Relaxed point defects in ZnTiN2 (Pna21)

Each is one defect in a periodic cell, named by the atoms that it adds and removes. Nearby atoms may have rearranged, and its site needn't be the most stable one. Unless it was free, the lattice is the bulk crystal's, which may come from another functional.

One N vacancy (N31Ti16Zn16, charge -3), loosely relaxed in r2SCAN:
63
Lattice="-5.6534 -6.5253 5.1887 5.6534 -6.5253 5.1887 -5.6534 6.5253 5.1887" pbc="T T T"
Zn -0.492 -0.79 2.575
N -2.316 2.377 3.149
N 0.401 -2.52 3.251
N -2.421 -0.758 3.268
Zn 0.491 -5.758 5.168
Zn -5.177 -5.685 5.227
Zn -2.339 -4.063 5.193
Zn 3.345 -4.082 5.214
Ti 0.484 -2.437 5.173
Ti -2.335 -0.809 5.2
Zn -5.17 0.814 5.185
Zn -2.311 2.483 5.171
Ti -5.171 4.084 5.184
Ti -5.176 -2.418 5.365
N -3.257 -2.364 5.743
N -0.472 -0.864 5.739
N -6.159 5.64 5.726
N 2.419 -5.795 5.85
N -0.377 -4.018 5.813
N -6.197 -0.815 5.753
N -3.221 -5.767 5.866
N -6.073 -4.018 5.88
N -3.232 0.762 5.868
N -6.051 2.52 5.872
Zn -3.303 -8.958 7.786
Zn 2.281 -8.96 7.766
Zn -0.477 -7.355 7.782
Ti 2.385 -5.697 7.782
Ti -3.316 -5.637 7.797
Ti -0.428 -4.081 7.754
Zn -0.502 -0.81 7.783
Ti -3.316 0.803 7.791
Ti -6.132 2.421 7.792
Ti -6.025 -3.91 7.914
Zn -3.589 -2.539 7.85
Zn -6.059 -1.086 7.857
N -5.164 -5.667 8.315
N 0.523 -5.657 8.334
N -2.218 -4.137 8.331
N -5.176 0.83 8.313
N -7.985 2.413 8.329
N -2.453 -0.784 8.434
N -8.128 -0.702 8.424
N -2.361 2.384 8.353
N 0.395 -9.031 8.55
N -2.434 -7.247 8.459
N 0.427 -2.502 8.452
Zn -5.175 -5.656 10.341
Zn -2.34 -4.044 10.35
Ti -5.237 -2.515 10.276
Ti -7.991 -0.813 10.337
Ti -2.363 -7.316 10.383
Ti -2.365 -0.847 10.354
N -3.329 -8.908 10.924
N -8.984 -2.373 10.936
N -3.345 -2.39 10.901
N -6.169 -0.886 10.925
N -3.25 -5.737 11.03
N -6.08 -4.024 11.13
Zn -3.276 -8.982 12.968
Ti -3.324 -5.674 12.96
Ti -6.132 -4.048 13.04
N -5.167 -5.65 13.543

One N vacancy (N31Ti16Zn16, charge -1, atomic moments summing to 1.5 μB), loosely relaxed in r2SCAN:
63
Lattice="-5.6534 -6.5253 5.1887 5.6534 -6.5253 5.1887 -5.6534 6.5253 5.1887" pbc="T T T"
Zn -0.492 -0.791 2.591
N -2.315 2.39 3.159
N 0.4 -2.517 3.259
N -2.429 -0.749 3.272
Zn -5.173 -5.693 5.211
Zn 0.492 -5.734 5.181
Zn -2.341 -4.067 5.194
Zn 3.346 -4.075 5.207
Ti 0.479 -2.442 5.184
Ti -2.35 -0.816 5.202
Zn -5.174 0.814 5.19
Zn -2.336 2.466 5.193
Ti -5.182 4.088 5.191
Ti -5.179 -2.434 5.268
N -0.492 -0.874 5.742
N -6.163 5.652 5.738
N -0.392 -4.015 5.848
N -3.303 -2.379 5.758
N -6.17 -0.853 5.763
N -3.222 -5.782 5.855
N 2.425 -5.78 5.862
N -6.05 -4.001 5.915
N -3.235 0.754 5.866
N -6.065 2.522 5.862
Zn -3.306 -8.965 7.787
Zn 2.309 -8.966 7.771
Zn -0.476 -7.344 7.775
Ti -3.303 -5.683 7.784
Ti 2.366 -5.694 7.79
Ti -0.477 -4.074 7.776
Zn -3.529 -2.448 7.829
Zn -6.037 -0.994 7.834
Zn -0.5 -0.81 7.785
Ti -3.309 0.82 7.791
Ti -6.131 2.43 7.786
Ti -6.071 -3.975 7.893
N -5.15 -5.639 8.333
N 0.502 -5.642 8.332
N -2.323 -4.111 8.316
N -5.165 0.848 8.324
N -7.982 2.402 8.333
N -2.328 2.388 8.346
N -2.446 -0.762 8.444
N -8.07 -0.738 8.434
N 0.398 -9.035 8.503
N -2.419 -7.257 8.462
N 0.407 -2.51 8.454
Ti -5.208 -2.483 10.285
Ti -2.354 -7.333 10.389
Zn -5.167 -5.7 10.371
Zn -2.351 -4.06 10.357
Ti -7.99 -0.823 10.354
Ti -2.365 -0.832 10.369
N -3.325 -8.912 10.925
N -8.988 -2.378 10.932
N -3.353 -2.388 10.905
N -6.15 -0.897 10.914
N -3.237 -5.762 11.048
N -6.065 -4.016 11.071
Zn -3.3 -8.979 12.966
Ti -3.299 -5.697 12.975
Ti -6.122 -4.068 12.991
N -5.154 -5.649 13.534

One N vacancy (N31Ti16Zn16, charge -2, atomic moments summing to 0.8 μB), loosely relaxed in r2SCAN:
63
Lattice="-5.6534 -6.5253 5.1887 5.6534 -6.5253 5.1887 -5.6534 6.5253 5.1887" pbc="T T T"
Zn -0.487 -0.795 2.585
N -2.321 2.379 3.158
N 0.404 -2.523 3.257
N -2.42 -0.754 3.274
Zn -5.169 -5.684 5.216
Zn 0.496 -5.743 5.175
Zn -2.339 -4.067 5.194
Zn 3.35 -4.075 5.208
Ti 0.483 -2.441 5.179
Ti -2.344 -0.816 5.206
Zn -5.174 0.808 5.199
Zn -2.333 2.474 5.181
Ti -5.174 4.088 5.192
Ti -5.174 -2.431 5.289
N -0.485 -0.872 5.744
N -6.156 5.651 5.732
N -0.383 -4.015 5.829
N -3.287 -2.375 5.754
N -6.176 -0.851 5.772
N -3.222 -5.774 5.867
N 2.429 -5.782 5.852
N -6.055 -3.997 5.918
N -3.232 0.754 5.873
N -6.054 2.521 5.874
Zn -3.302 -8.96 7.787
Zn 2.297 -8.958 7.758
Zn -0.477 -7.34 7.777
Ti -3.305 -5.658 7.797
Ti 2.379 -5.698 7.786
Ti -0.441 -4.081 7.767
Zn -3.557 -2.532 7.85
Zn -0.507 -0.815 7.788
Ti -3.317 0.805 7.795
Ti -6.133 2.422 7.794
Ti -6.04 -3.944 7.904
Zn -6.084 -1.058 7.87
N -5.157 -5.66 8.329
N 0.521 -5.653 8.344
N -2.241 -4.145 8.336
N -5.175 0.832 8.319
N -7.988 2.414 8.331
N -2.338 2.384 8.345
N -2.456 -0.781 8.437
N -8.141 -0.701 8.431
N 0.396 -9.031 8.517
N -2.423 -7.256 8.469
N 0.42 -2.506 8.458
Ti -5.226 -2.473 10.223
Ti -7.985 -0.815 10.34
Ti -2.356 -7.326 10.392
Zn -5.171 -5.687 10.356
Zn -2.343 -4.044 10.36
Ti -2.362 -0.839 10.359
N -3.324 -8.911 10.927
N -8.983 -2.371 10.935
N -3.354 -2.38 10.896
N -6.153 -0.884 10.927
N -3.243 -5.747 11.034
N -6.064 -4 11.063
Zn -3.287 -8.982 12.971
Ti -3.327 -5.67 12.962
Ti -6.135 -4.052 12.986
N -5.183 -5.635 13.531

One Zn vacancy (N32Ti16Zn15, charge -1, atomic moments summing to 0.7 μB), loosely relaxed in r2SCAN:
63
Lattice="-5.6534 -6.5253 5.1887 5.6534 -6.5253 5.1887 -5.6534 6.5253 5.1887" pbc="T T T"
Zn -0.474 -0.783 2.566
N -2.33 2.393 3.156
N 0.405 -2.503 3.278
N -2.424 -0.744 3.28
Zn 0.487 -5.713 5.196
Zn -2.363 -4.078 5.18
Zn 3.338 -4.096 5.194
Ti -5.187 -2.449 5.198
Ti 0.477 -2.438 5.197
Ti -2.352 -0.823 5.199
Zn -5.162 0.81 5.181
Zn -2.364 2.463 5.187
Ti -5.19 4.089 5.199
N -3.32 -2.389 5.746
N -6.15 -0.856 5.737
N -0.503 -0.874 5.753
N -6.244 5.504 5.788
N -3.085 -5.775 5.912
N 2.418 -5.773 5.878
N -0.403 -4.003 5.852
N -6.117 -3.898 5.902
N -3.231 0.746 5.866
N -6.041 2.488 5.871
Zn -3.314 -8.97 7.791
Zn 2.34 -8.964 7.777
Zn -0.485 -7.335 7.775
Ti -3.282 -5.703 7.778
Ti 2.357 -5.699 7.793
Ti -6.128 -4.07 7.768
Ti -0.475 -4.083 7.774
Zn -3.309 -2.454 7.779
Zn -6.138 -0.808 7.775
Zn -0.498 -0.829 7.82
Ti -3.305 0.816 7.791
Ti -6.119 2.454 7.788
N -5.147 -5.648 8.338
N 0.501 -5.648 8.329
N -2.315 -4.13 8.348
N -5.155 0.88 8.343
N -7.972 2.404 8.329
N -2.338 2.382 8.344
N 0.403 -2.524 8.446
N -8.072 -0.747 8.45
N 0.399 -9.039 8.45
N -2.41 -7.281 8.469
N -5.244 -2.502 8.453
N -2.431 -0.749 8.453
Ti -2.342 -7.354 10.383
Zn -5.17 -5.701 10.424
Zn -2.316 -4.057 10.385
Ti -5.184 -2.443 10.37
Ti -8.008 -0.81 10.39
Ti -2.35 -0.829 10.392
N -3.33 -8.914 10.93
N -3.349 -2.405 10.929
N -6.139 -0.884 10.928
N -3.214 -5.772 11.043
N -6.09 -4.001 11.048
N -8.986 -2.379 10.952
Zn -3.31 -8.974 12.971
Ti -3.273 -5.699 12.972
Ti -6.143 -4.068 12.979
N -5.156 -5.664 13.34

One Ti vacancy (N32Ti15Zn16, charge -4), loosely relaxed in r2SCAN:
63
Lattice="-5.6534 -6.5253 5.1887 5.6534 -6.5253 5.1887 -5.6534 6.5253 5.1887" pbc="T T T"
Zn -0.481 -0.797 2.578
N -2.408 -0.75 3.244
N -2.394 2.37 3.172
N 0.398 -2.513 3.274
Zn 0.483 -5.719 5.175
Zn -5.187 -5.602 5.19
Zn -2.373 -4.037 5.189
Zn 3.407 -4.022 5.208
Ti 0.472 -2.457 5.214
Ti -2.362 -0.845 5.223
Zn -5.17 0.733 5.205
Zn -2.402 2.414 5.182
Ti -5.177 4.089 5.191
N -6.126 5.65 5.732
N -3.232 -5.763 5.837
N -3.098 -2.356 5.802
N -0.456 -0.887 5.764
N -6.324 -0.69 5.808
N 2.397 -5.785 5.851
N -0.388 -4.039 5.888
N -3.272 0.754 5.926
N -6.044 2.534 5.861
N -6.156 -4.163 6.048
Zn -3.405 -2.433 7.729
Zn -6.11 -0.902 7.733
Zn -3.309 -8.961 7.803
Zn 2.357 -8.973 7.81
Zn -0.491 -7.326 7.81
Ti -3.297 -5.701 7.764
Ti 2.35 -5.719 7.773
Ti -6.13 -4.084 7.833
Ti -0.482 -4.089 7.797
Zn -0.486 -0.791 7.787
Ti -3.304 0.84 7.826
Ti -6.113 2.44 7.779
N 0.408 -9.05 7.9
N -5.109 -5.695 8.349
N -2.323 -4.141 8.346
N -5.163 0.879 8.346
N -7.945 2.388 8.342
N -2.419 -7.251 8.42
N 0.502 -5.645 8.351
N -2.336 2.419 8.35
N 0.391 -2.512 8.458
N -8.107 -0.769 8.469
N -2.407 -0.726 8.479
N -5.232 -2.488 8.582
Ti -2.339 -7.324 10.394
Zn -5.16 -5.751 10.357
Zn -2.331 -4.096 10.377
Ti -8.023 -0.815 10.378
Ti -2.335 -0.811 10.39
Ti -5.186 -2.45 10.556
N -3.352 -8.932 10.942
N -6.126 -4.093 10.943
N -8.99 -2.392 10.948
N -3.26 -2.392 10.886
N -6.196 -0.827 10.892
N -3.28 -5.739 11.08
Ti -6.126 -4.076 12.89
Zn -3.317 -8.995 12.957
Ti -3.292 -5.701 12.982
N -5.126 -5.644 13.534

One Ti vacancy (N32Ti15Zn16, charge -3, atomic moments summing to 0.7 μB), loosely relaxed in r2SCAN:
63
Lattice="-5.6534 -6.5253 5.1887 5.6534 -6.5253 5.1887 -5.6534 6.5253 5.1887" pbc="T T T"
Zn -0.487 -0.795 2.584
N -2.412 -0.748 3.244
N -2.364 2.382 3.164
N 0.394 -2.509 3.27
Zn 0.488 -5.709 5.184
Zn -5.181 -5.608 5.178
Zn -2.373 -4.039 5.19
Zn 3.357 -4.038 5.181
Ti 0.459 -2.454 5.21
Ti -2.364 -0.851 5.223
Zn -5.17 0.734 5.212
Zn -2.397 2.414 5.183
Ti -5.177 4.09 5.192
N -6.123 5.666 5.734
N -3.241 -5.763 5.847
N -3.111 -2.361 5.798
N -0.455 -0.881 5.76
N -6.3 -0.72 5.847
N 2.406 -5.779 5.863
N -0.391 -4.036 5.89
N -3.271 0.753 5.915
N -6.047 2.522 5.858
N -6.173 -4.133 5.992
Zn -3.385 -2.435 7.729
Zn -3.317 -8.969 7.792
Zn 2.356 -8.975 7.822
Zn -0.491 -7.323 7.806
Ti -3.297 -5.699 7.771
Ti 2.355 -5.716 7.786
Ti -0.48 -4.089 7.799
Ti -6.12 -4.044 7.849
Zn -6.111 -0.888 7.798
Zn -0.487 -0.793 7.785
Ti -3.304 0.833 7.816
Ti -6.116 2.441 7.781
N 0.404 -9.045 7.895
N -5.129 -5.664 8.329
N -2.324 -4.146 8.343
N -7.95 2.379 8.34
N -2.339 2.415 8.336
N -2.422 -7.263 8.432
N 0.503 -5.648 8.359
N -5.16 0.88 8.352
N 0.396 -2.512 8.462
N -8.1 -0.763 8.464
N -2.408 -0.729 8.481
N -5.22 -2.499 8.587
Zn -5.161 -5.753 10.347
Ti -2.361 -7.352 10.382
Zn -2.33 -4.09 10.37
Ti -8.023 -0.809 10.38
Ti -2.335 -0.812 10.393
Ti -5.181 -2.451 10.588
N -3.356 -8.931 10.941
N -6.117 -4.099 10.942
N -8.99 -2.39 10.939
N -3.259 -2.394 10.893
N -6.196 -0.823 10.893
N -3.25 -5.768 11.054
Ti -6.126 -4.077 12.885
Zn -3.32 -8.991 12.962
Ti -3.292 -5.703 12.975
N -5.12 -5.645 13.525

One interstitial N atom (N33Ti16Zn16, charge +1), loosely relaxed in r2SCAN:
65
Lattice="-5.6534 -6.5253 5.1887 5.6534 -6.5253 5.1887 -5.6534 6.5253 5.1887" pbc="T T T"
Zn -0.468 -0.797 2.561
N -2.297 2.41 3.102
N 0.403 -2.481 3.247
N -2.398 -0.705 3.232
Ti -5.172 -2.424 5.068
Ti -2.339 -0.788 5.145
Zn -5.143 0.861 5.142
Zn -5.135 -5.751 5.175
Zn 0.493 -5.698 5.162
Zn -2.317 -4.099 5.15
Zn 3.264 -4.052 5.165
Ti 0.473 -2.419 5.171
Zn -2.286 2.456 5.174
Ti -5.165 4.097 5.157
N -6.051 -3.993 5.626
N -3.315 -2.387 5.64
N -0.503 -0.854 5.71
N -6.152 5.649 5.72
N -3.212 -5.783 5.834
N 2.427 -5.771 5.847
N -0.397 -3.991 5.84
N -3.229 0.762 5.826
N -6.051 2.537 5.827
Zn -3.031 -2.381 7.608
Zn -6.206 -0.541 7.593
Zn -3.329 -8.969 7.729
Ti -3.3 -5.685 7.747
Ti -6.148 -4.115 7.653
Zn -0.46 -0.812 7.74
Zn 2.466 -8.964 7.833
Zn -0.549 -7.231 7.832
Ti 2.361 -5.676 7.759
Ti -0.462 -4.067 7.755
Ti -3.315 0.828 7.751
Ti -6.117 2.491 7.752
N -5.183 -2.315 7.968
N 0.421 -9.017 8.239
N -5.15 -5.624 8.284
N 0.514 -5.616 8.31
N -2.338 -4.1 8.296
N -5.149 0.932 8.325
N -7.956 2.377 8.314
N -2.411 2.388 8.333
N -2.461 -7.264 8.425
N 0.415 -2.51 8.424
N -8.02 -0.74 8.405
N -2.399 -0.722 8.443
N -5.429 -2.885 9.045
Ti -2.376 -7.333 10.341
Zn -2.336 -4.058 10.335
Ti -7.989 -0.82 10.342
Zn -5.179 -5.676 10.35
Ti -2.345 -0.809 10.369
N -0.499 -7.375 10.814
N -3.337 -8.891 10.916
N -8.96 -2.383 10.886
N -3.286 -2.384 10.949
N -6.164 -0.819 10.948
N -3.234 -5.758 11.01
Ti -5.18 -2.435 11.086
N -6.105 -4.114 11.264
Zn -3.302 -8.958 12.948
Ti -3.289 -5.705 12.937
Ti -6.175 -4.19 13.154
N -5.1 -5.729 13.538

One interstitial N atom (N33Ti16Zn16, charge +3), loosely relaxed in r2SCAN:
65
Lattice="-5.6534 -6.5253 5.1887 5.6534 -6.5253 5.1887 -5.6534 6.5253 5.1887" pbc="T T T"
N -0.482 -0.782 0.624
Zn -0.447 -0.932 2.669
N -2.33 2.339 3.142
N 0.434 -2.544 3.316
N -2.39 -0.701 3.284
Ti -5.163 -2.421 5.007
Zn -5.029 -5.774 5.087
Zn 3.198 -3.996 5.074
Zn 0.521 -5.666 5.231
Zn -2.311 -4.1 5.2
Ti 0.468 -2.422 5.24
Ti -2.345 -0.808 5.197
Zn -5.173 0.845 5.234
Zn -2.287 2.465 5.191
Ti -5.174 4.121 5.225
N -6.059 -4.012 5.569
N -3.376 -2.397 5.709
N -6.127 -0.93 5.712
N -0.507 -0.842 5.742
N -3.23 0.755 5.826
N -3.199 -5.789 5.873
N -0.399 -3.991 5.908
N -6.045 2.548 5.895
N 2.555 -5.694 6.005
Ti -6.525 -4.818 7.247
Zn -2.94 -2.395 7.637
Zn -6.285 -0.512 7.631
Zn -3.336 -8.963 7.736
Ti -3.322 0.8 7.748
Ti -3.333 -5.681 7.782
Ti -0.492 -4.056 7.827
Zn -0.461 -0.831 7.767
Ti -6.099 2.448 7.812
Zn 2.541 -8.982 7.865
Zn -0.638 -7.222 7.853
Ti 2.216 -5.721 7.906
N 0.426 -9.018 8.165
N -5.634 -3.169 8.174
N -5.203 -5.658 8.314
N -2.406 2.377 8.294
N 0.395 -5.638 8.412
N -2.366 -4.109 8.354
N -8.051 -0.764 8.439
N -5.135 0.863 8.387
N -7.942 2.354 8.367
N -2.51 -7.267 8.471
N 0.404 -2.504 8.497
N -2.406 -0.723 8.488
N -5.186 -2.38 8.83
Ti -2.37 -7.346 10.382
Zn -5.164 -5.663 10.378
Zn -2.327 -4.044 10.391
Ti -7.978 -0.824 10.374
Ti -2.319 -0.767 10.426
N -8.969 -2.379 10.906
N -3.339 -8.888 10.962
N -3.216 -5.76 11.035
N -3.237 -2.342 11.007
N -6.147 -0.785 10.988
N -6.051 -4.007 11.16
Ti -5.121 -2.348 11.246
Zn -3.304 -8.999 12.991
Ti -3.287 -5.708 12.953
Ti -6.191 -4.203 13.065
N -5.12 -5.716 13.5

One interstitial N atom (N33Ti16Zn16, charge -3), relaxed in r2SCAN:
65
Lattice="-5.6534 -6.5253 5.1887 5.6534 -6.5253 5.1887 -5.6534 6.5253 5.1887" pbc="T T T"
Zn -0.456 -0.802 2.571
N 0.373 -2.525 3.23
N -2.278 2.424 3.193
N -2.377 -0.768 3.293
Zn -5.338 -5.723 5.118
Zn 0.534 -5.713 5.136
Zn -2.406 -4.076 5.17
Zn 3.253 -4.037 5.193
Ti -5.207 -2.415 5.196
Ti 0.492 -2.423 5.164
Ti -2.338 -0.809 5.204
Zn -5.149 0.801 5.228
Zn -2.321 2.525 5.21
Ti -5.166 4.061 5.162
N -3.489 -5.708 5.693
N -0.416 -3.975 5.725
N -3.338 -2.36 5.725
N -6.156 -0.868 5.744
N -0.498 -0.883 5.746
N -6.201 5.611 5.728
N -6.122 -3.981 5.79
N 2.445 -5.78 5.86
N -3.185 0.779 5.874
N -6.04 2.491 5.894
N -1.486 -6.098 6.991
Ti -0.649 -4.484 7.614
Zn -0.186 -7.363 7.653
Ti -3.219 -5.725 7.733
Ti -6.122 -4.095 7.723
Zn 2.369 -8.964 7.768
Zn -3.338 -8.938 7.784
Ti 2.456 -5.685 7.807
Zn -3.277 -2.46 7.751
Zn -0.472 -0.932 7.79
Zn -6.152 -0.842 7.81
Ti -3.287 0.831 7.78
Ti -6.138 2.431 7.807
N -5.208 -5.631 8.303
N -5.205 -2.558 8.337
N -5.131 0.863 8.295
N -7.996 2.411 8.332
N -2.356 2.416 8.344
N 0.422 -9.033 8.449
N 0.723 -5.66 8.439
N -2.39 -4.11 8.415
N -2.429 -0.748 8.43
N 0.348 -2.623 8.497
N -8.051 -0.716 8.522
N -2.86 -7.331 8.802
Zn -5.151 -5.731 10.338
Ti -5.083 -2.564 10.269
Zn -2.314 -4.121 10.418
Ti -2.365 -0.834 10.356
Ti -7.922 -0.665 10.537
Ti -2.455 -7.356 10.561
N -5.921 -1.007 10.643
N -3.264 -2.412 10.938
N -8.932 -2.291 10.959
N -3.388 -8.971 11.088
N -6.057 -4.042 11.066
N -3.287 -5.732 11.2
Ti -6.157 -4.075 12.966
Zn -3.372 -8.977 13.111
Ti -3.347 -5.703 13.105
N -5.265 -5.673 13.474

One interstitial N atom (N33Ti16Zn16, charge +2, atomic moments summing to 0.8 μB), loosely relaxed in r2SCAN:
65
Lattice="-5.6534 -6.5253 5.1887 5.6534 -6.5253 5.1887 -5.6534 6.5253 5.1887" pbc="T T T"
Zn -0.468 -0.802 2.563
N -2.269 2.418 3.103
N 0.397 -2.483 3.247
N -2.396 -0.701 3.228
Ti -5.164 -2.414 5.023
Zn -2.316 -4.11 5.141
Ti -2.337 -0.786 5.141
Zn -5.131 0.87 5.137
Zn -5.137 -5.752 5.187
Zn 0.488 -5.715 5.157
Zn 3.247 -4.053 5.165
Ti 0.468 -2.422 5.171
Zn -2.286 2.458 5.184
Ti -5.169 4.091 5.157
N -3.332 -2.388 5.626
N -6.05 -3.974 5.685
N -0.508 -0.858 5.715
N -6.153 5.65 5.724
N -3.215 -5.785 5.841
N 2.427 -5.778 5.848
N -0.398 -4 5.834
N -3.221 0.763 5.824
N -6.054 2.531 5.828
Zn -6.282 -0.473 7.543
Ti -6.165 -4.124 7.63
Zn -2.93 -2.406 7.566
Zn -3.341 -8.987 7.726
Ti -3.315 -5.681 7.744
Ti -0.451 -4.082 7.749
Zn -0.456 -0.82 7.746
Ti -3.323 0.811 7.747
Zn 2.515 -8.972 7.832
Zn -0.581 -7.205 7.833
Ti 2.363 -5.677 7.754
Ti -6.114 2.485 7.752
N -5.11 -2.232 8.03
N 0.418 -9.026 8.197
N -5.186 -5.587 8.291
N 0.525 -5.628 8.308
N -2.327 -4.12 8.296
N -5.158 0.909 8.32
N -7.954 2.361 8.311
N -2.419 2.371 8.342
N -2.486 -7.267 8.418
N 0.415 -2.521 8.422
N -8.036 -0.742 8.406
N -2.405 -0.739 8.438
N -5.35 -2.749 9.067
Ti -2.381 -7.342 10.329
Zn -2.341 -4.068 10.336
Ti -7.997 -0.828 10.345
Zn -5.186 -5.688 10.366
Ti -2.344 -0.818 10.369
N -0.485 -7.39 10.797
N -3.338 -8.893 10.912
N -8.964 -2.39 10.883
N -3.24 -5.77 11.006
N -3.288 -2.391 10.952
N -6.171 -0.829 10.953
Ti -5.172 -2.422 11.193
N -6.098 -4.105 11.256
Zn -3.313 -8.953 12.941
Ti -3.307 -5.706 12.935
Ti -6.195 -4.212 13.143
N -5.115 -5.73 13.557

One interstitial N atom (N33Ti16Zn16, charge -2, atomic moments summing to 0.8 μB), loosely relaxed in r2SCAN:
65
Lattice="-5.6534 -6.5253 5.1887 5.6534 -6.5253 5.1887 -5.6534 6.5253 5.1887" pbc="T T T"
Zn -0.477 -0.787 2.562
N 0.424 -2.474 3.22
N -2.324 2.381 3.178
N -2.415 -0.751 3.284
Zn -5.356 -5.72 5.12
Ti 0.523 -2.349 5.147
Zn 0.456 -5.75 5.219
Zn -2.374 -4.09 5.174
Zn 3.245 -4.061 5.2
Ti -5.185 -2.457 5.219
Ti -2.349 -0.813 5.205
Zn -5.157 0.807 5.209
Zn -2.33 2.493 5.207
Ti -5.169 4.057 5.164
N -3.514 -5.719 5.741
N -0.354 -3.867 5.71
N -3.32 -2.386 5.747
N -0.512 -0.841 5.746
N -6.2 5.605 5.719
N -6.131 -4.003 5.833
N -6.109 -0.881 5.781
N 2.408 -5.787 5.881
N -3.22 0.76 5.876
N -6.014 2.496 5.924
N -1.554 -5.859 6.643
Ti -0.594 -4.279 7.626
Zn -3.303 -8.961 7.764
Zn 2.326 -8.964 7.793
Zn -0.493 -7.373 7.774
Ti -3.174 -5.731 7.759
Ti 2.358 -5.707 7.809
Ti -6.133 -4.129 7.758
Zn -3.301 -2.472 7.777
Zn -0.487 -0.903 7.785
Zn -6.136 -0.841 7.829
Ti -3.31 0.812 7.796
Ti -6.113 2.455 7.846
N -5.147 -5.656 8.301
N -7.985 2.403 8.33
N -2.351 2.382 8.347
N 0.541 -5.681 8.382
N -2.349 -4.112 8.439
N -5.232 -2.574 8.385
N -5.149 0.862 8.363
N 0.401 -9.057 8.482
N 0.357 -2.62 8.458
N -2.439 -0.758 8.454
N -8.057 -0.723 8.507
N -2.459 -7.352 8.624
Zn -5.136 -5.726 10.336
Ti -5.1 -2.591 10.319
Zn -2.285 -4.099 10.443
Ti -2.382 -0.841 10.382
Ti -2.339 -7.355 10.495
Ti -7.941 -0.698 10.484
N -5.993 -1.089 10.829
N -8.956 -2.321 10.935
N -3.319 -8.912 11.018
N -3.273 -2.422 10.96
N -3.236 -5.77 11.125
N -6.061 -4.08 11.073
Ti -3.321 -5.706 13.042
Ti -6.149 -4.098 12.982
Zn -3.351 -8.979 13.056
N -5.215 -5.684 13.483

One interstitial Ti atom (N32Ti17Zn16, charge +4), loosely relaxed in r2SCAN:
65
Lattice="-5.6534 -6.5253 5.1887 5.6534 -6.5253 5.1887 -5.6534 6.5253 5.1887" pbc="T T T"
Zn -0.368 -0.713 2.383
N -2.397 -0.879 2.929
N -2.284 -3.89 3.127
N -2.332 2.271 3.138
N 3.306 -3.989 3.23
N 0.155 -2.481 3.408
Ti -1.804 -2.206 4.057
Zn -5.146 -5.671 5.148
Ti -5.124 -2.421 5.142
Ti -5.13 4.054 5.124
Zn 0.391 -5.742 5.225
Zn 3.412 -4.019 5.241
Zn -5.035 0.762 5.191
Zn -2.378 2.377 5.197
Ti 0.604 -2.478 5.367
N 2.431 -5.795 5.614
N -3.172 -2.348 5.567
N -0.585 -0.96 5.684
N -6.086 -0.881 5.729
N -6.015 2.48 5.75
Zn -2.353 -4.186 5.77
N -3.289 -5.854 5.918
N -5.977 -3.981 5.85
N -0.369 -4.018 5.943
N -3.269 0.859 6.202
Ti -2.382 -0.76 6.328
Zn 2.073 -9.005 7.422
Ti 2.38 -5.759 7.624
Ti -6.107 2.435 7.662
Zn -3.305 -8.913 7.761
Zn -0.528 -7.334 7.805
Ti -3.325 -5.774 7.848
Ti -6.139 -4.109 7.767
Zn -6.161 -0.78 7.751
Ti -0.388 -4.153 7.867
Zn -0.22 -0.815 7.894
Zn -3.406 -2.594 8.172
Ti -3.39 0.996 8.16
N 0.613 -5.731 8.328
N -2.289 -4.198 8.268
N -2.385 -0.772 8.284
N 0.38 -9.044 8.416
N -5.165 -5.656 8.361
N 0.503 -2.557 8.392
N -5.344 -2.497 8.427
N -5.278 0.927 8.398
N -2.435 -7.3 8.533
N -8.087 -0.682 8.452
Ti -5.283 -2.458 10.342
Ti -2.311 -0.864 10.302
Zn -5.207 -5.739 10.383
Zn -2.296 -4.16 10.354
Ti -8.026 -0.837 10.378
Ti -2.306 -7.324 10.45
N -3.354 -2.436 10.671
N -0.464 -0.882 10.789
N -8.984 -2.417 10.94
N -3.231 -8.905 11.014
N -6.101 -4.035 11.04
N -6.198 -0.889 10.956
N -3.245 -5.764 11.099
Zn -3.183 -9.001 13.043
Ti -3.264 -5.614 13.009
Ti -6.177 -4.067 12.954
N -5.11 -5.594 13.501

One interstitial Ti atom (N32Ti17Zn16, charge +3, atomic moments summing to 0.9 μB), loosely relaxed in r2SCAN:
65
Lattice="-5.6534 -6.5253 5.1887 5.6534 -6.5253 5.1887 -5.6534 6.5253 5.1887" pbc="T T T"
Zn -0.359 -0.704 2.375
N -2.365 -0.839 2.992
N -2.33 2.282 3.146
N 3.317 -3.993 3.227
N -2.328 -3.947 3.253
N 0.257 -2.468 3.393
Ti -1.709 -2.121 4.158
Zn -5.158 -5.686 5.15
Ti -5.15 4.038 5.126
Zn 0.406 -5.739 5.232
Zn 3.412 -4.033 5.238
Ti -5.128 -2.427 5.17
Zn -5.08 0.793 5.189
Zn -2.369 2.382 5.202
Zn -2.373 -4.292 5.372
Ti 0.632 -2.469 5.355
N 2.434 -5.801 5.644
N -3.219 -2.395 5.675
N -0.56 -0.955 5.691
N -6.088 -0.871 5.745
N -6.046 2.496 5.803
N -3.29 -5.884 5.908
N -5.984 -3.998 5.866
N -0.408 -3.995 5.887
N -3.301 0.88 6.175
Ti -2.392 -0.746 6.271
Zn 2.12 -8.998 7.529
Ti 2.382 -5.758 7.644
Ti -6.14 2.466 7.719
Zn -3.35 -8.914 7.788
Zn -0.521 -7.34 7.804
Ti -3.3 -5.75 7.832
Ti -6.133 -4.104 7.782
Ti -0.43 -4.147 7.809
Zn -6.158 -0.781 7.769
Zn -3.4 -2.624 7.921
Zn -0.255 -0.824 7.885
Ti -3.405 1.012 8.111
N 0.592 -5.708 8.318
N -2.29 -4.192 8.324
N -2.408 -0.758 8.253
N 0.376 -9.044 8.44
N -5.143 -5.648 8.358
N 0.479 -2.572 8.385
N -5.307 -2.502 8.431
N -5.286 0.934 8.404
N -2.429 -7.287 8.521
N -8.086 -0.705 8.472
Ti -5.24 -2.461 10.35
Ti -2.331 -0.872 10.274
Ti -2.297 -7.316 10.442
Zn -5.179 -5.735 10.385
Zn -2.318 -4.131 10.359
Ti -8.021 -0.873 10.39
N -3.343 -2.416 10.766
N -0.484 -0.893 10.783
N -9.001 -2.432 10.947
N -3.197 -8.903 11.017
N -6.088 -4.033 11.04
N -6.181 -0.902 10.954
N -3.233 -5.76 11.109
Zn -3.201 -9.003 13.042
Ti -3.267 -5.632 13.021
Ti -6.167 -4.064 12.959
N -5.122 -5.608 13.503
